Relaxed structures: P-6m2 WC(11-20) on P42/mnm SnO2(101)

4 cells of WC(11-20) on 2 of SnO2(101), with [1-101] along [10-1]; the film is strained by −0.4% and −4.1% in the plane and +1.3% along its normal. The learned potential PET-MAD placed the film on the substrate, for up to three pairs of terminations. DFT then relaxed up to 6 Å on each side of the interface, with the rest of the substrate held and the rest of the film rigid, and the same atoms of each slab alone.

The interface (32 C, 56 O, 28 Sn and 32 W atoms), relaxed in r2SCAN+rVV10:
148
Lattice="0 5.7317 0 -9.5039 0 0 0 0 43.2" pbc="T T F"
O -8.627 0.989 6.542
O -3.876 0.989 6.542
O -8.009 3.851 6.541
O -3.257 3.851 6.541
Sn -7.309 2.227 7.414
Sn -2.557 2.227 7.414
Sn -9.322 5.092 7.415
Sn -4.57 5.092 7.415
O -6.218 0.513 8.113
O -1.466 0.513 8.113
O -5.663 3.379 8.115
O -0.911 3.379 8.115
O -8.049 2.027 9.296
O -3.297 2.027 9.296
O -8.584 4.892 9.297
O -3.832 4.892 9.297
Sn -7.097 0.357 10.022
Sn -2.345 0.357 10.022
Sn -4.784 3.222 10.022
Sn -0.032 3.222 10.022
O -5.679 1.568 10.843
O -0.927 1.568 10.843
O -6.204 4.433 10.841
O -1.452 4.433 10.841
O -8.052 0.232 11.87
O -3.3 0.232 11.87
O -8.58 3.098 11.87
O -3.828 3.098 11.87
Sn -4.752 1.436 12.682
Sn 0 1.436 12.682
Sn -7.128 4.302 12.682
Sn -2.376 4.302 12.682
O -6.204 2.64 13.494
O -1.452 2.64 13.494
O -5.676 5.506 13.494
O -0.923 5.506 13.494
O -8.58 1.306 14.527
O -3.828 1.306 14.527
O -8.052 4.172 14.527
O -3.3 4.172 14.527
Sn -7.128 2.51 15.339
Sn -2.376 2.51 15.339
Sn -4.752 5.376 15.339
Sn 0 5.376 15.339
O -6.204 0.848 16.151
O -1.452 0.848 16.151
O -5.676 3.714 16.151
O -0.923 3.714 16.151
O -8.052 2.38 17.184
O -3.3 2.38 17.184
O -8.58 5.246 17.184
O -3.828 5.246 17.184
Sn -7.128 0.718 17.996
Sn -2.376 0.718 17.996
Sn -4.752 3.584 17.996
Sn 0 3.584 17.996
O -5.676 1.922 18.808
O -0.923 1.922 18.808
O -6.204 4.788 18.808
O -1.452 4.788 18.808
O -3.299 0.566 19.822
O -3.772 3.44 19.803
O -8.051 0.579 19.857
O -8.598 3.445 19.868
Sn -4.713 1.793 20.591
Sn -2.364 4.656 20.644
Sn -0.021 1.782 20.686
Sn -7.122 4.639 20.673
O -6.119 3.004 21.38
O -0.957 0.141 21.476
O -5.693 0.183 21.471
O -1.408 3.075 21.567
O -3.752 1.726 22.416
O -8.612 1.524 22.543
O -3.414 4.587 22.464
O -7.847 4.384 22.583
Sn -6.956 2.477 23.237
Sn -4.704 0.169 23.277
Sn -9.481 5.471 23.338
Sn -2.457 3.002 23.408
O -3.229 0.399 24.939
O -5.455 4.79 24.888
O -0.572 1.74 25.109
O -7.772 3.239 25.069
W -2.213 1.663 26.295
W -6.954 4.52 26.343
W -4.586 0.223 26.39
W -9.322 3.035 26.361
C -8.886 5.12 26.55
C -6.536 0.832 26.582
C -4.17 2.27 26.57
C -1.762 3.679 26.564
C -2.996 0.223 27.819
C -0.642 1.645 27.831
W -3.383 3.758 27.846
C -5.389 4.514 27.838
W -1.001 5.185 27.829
W -8.134 0.888 27.855
W -5.765 2.331 27.86
C -7.758 3.081 27.853
W -4.577 0.198 29.326
C -6.57 0.918 29.347
W -2.201 1.629 29.319
C -4.192 2.353 29.34
W -9.333 3.065 29.328
C -1.82 3.78 29.333
W -6.955 4.498 29.332
C -8.951 5.215 29.333
C -3.006 0.202 30.798
W -8.148 0.913 30.796
C -0.632 1.635 30.799
W -5.771 2.346 30.798
C -7.757 3.068 30.803
W -3.394 3.777 30.792
C -5.381 4.503 30.801
W -1.02 5.211 30.791
W -4.582 0.196 32.268
C -6.572 0.924 32.266
W -2.206 1.629 32.268
C -4.196 2.357 32.266
W -9.334 3.062 32.268
C -1.82 3.79 32.266
W -6.958 4.495 32.268
C -8.948 5.223 32.266
C -3.009 0.203 33.73
W -8.142 0.909 33.733
C -0.633 1.636 33.73
W -5.766 2.342 33.733
C -7.761 3.069 33.73
W -3.39 3.775 33.733
C -5.385 4.501 33.73
W -1.014 5.208 33.733
W -4.576 0.185 35.238
C -6.559 0.924 35.218
W -2.2 1.618 35.238
C -4.183 2.357 35.218
W -9.328 3.051 35.238
C -1.807 3.789 35.218
W -6.952 4.484 35.238
C -8.935 5.223 35.218
C -2.959 0.105 36.536
C -0.583 1.538 36.536
C -7.711 2.971 36.536
C -5.335 4.404 36.536
W -8.164 0.982 36.6
W -5.788 2.415 36.6
W -3.412 3.848 36.6
W -1.036 5.281 36.6

The strained slab of P-6m2 WC(11-20) alone (32 C and 32 W atoms), relaxed in r2SCAN+rVV10:
64
Lattice="0 5.7317 0 -9.5039 0 0 0 0 24" pbc="T T F"
W -4.291 0.145 6.929
W -1.915 1.578 6.929
W -9.043 3.011 6.929
W -6.667 4.444 6.929
C -6.229 0.693 6.98
C -3.853 2.126 6.98
C -1.477 3.559 6.98
C -8.605 4.992 6.98
C -2.695 0.074 8.327
W -7.846 0.783 8.321
C -0.319 1.507 8.327
W -5.47 2.216 8.321
C -7.447 2.94 8.327
W -3.094 3.649 8.321
C -5.071 4.373 8.327
W -0.718 5.082 8.321
W -4.279 0.071 9.804
C -6.274 0.795 9.801
W -1.903 1.504 9.804
C -3.898 2.228 9.801
W -9.031 2.937 9.804
C -1.522 3.661 9.801
W -6.655 4.37 9.804
C -8.65 5.094 9.801
C -2.709 0.083 11.274
W -7.848 0.791 11.266
C -0.333 1.516 11.274
W -5.472 2.224 11.266
C -7.46 2.949 11.274
W -3.096 3.657 11.266
C -5.084 4.382 11.274
W -0.72 5.089 11.266
W -4.284 0.074 12.741
C -6.274 0.802 12.739
W -1.908 1.507 12.741
C -3.898 2.235 12.739
W -9.036 2.94 12.741
C -1.522 3.668 12.739
W -6.66 4.373 12.741
C -8.65 5.101 12.739
C -2.711 0.081 14.204
W -7.844 0.787 14.207
C -0.335 1.514 14.204
W -5.469 2.22 14.207
C -7.463 2.947 14.204
W -3.093 3.653 14.207
C -5.087 4.38 14.204
W -0.717 5.086 14.207
W -4.278 0.063 15.711
C -6.261 0.802 15.691
W -1.902 1.496 15.711
C -3.885 2.235 15.691
W -9.03 2.929 15.711
C -1.509 3.667 15.691
W -6.654 4.362 15.711
C -8.637 5.101 15.691
C -0.285 1.416 17.01
C -7.413 2.849 17.01
C -5.037 4.282 17.01
C -2.661 5.715 17.01
W -7.867 0.86 17.073
W -5.491 2.293 17.073
W -3.115 3.726 17.073
W -0.739 5.159 17.073
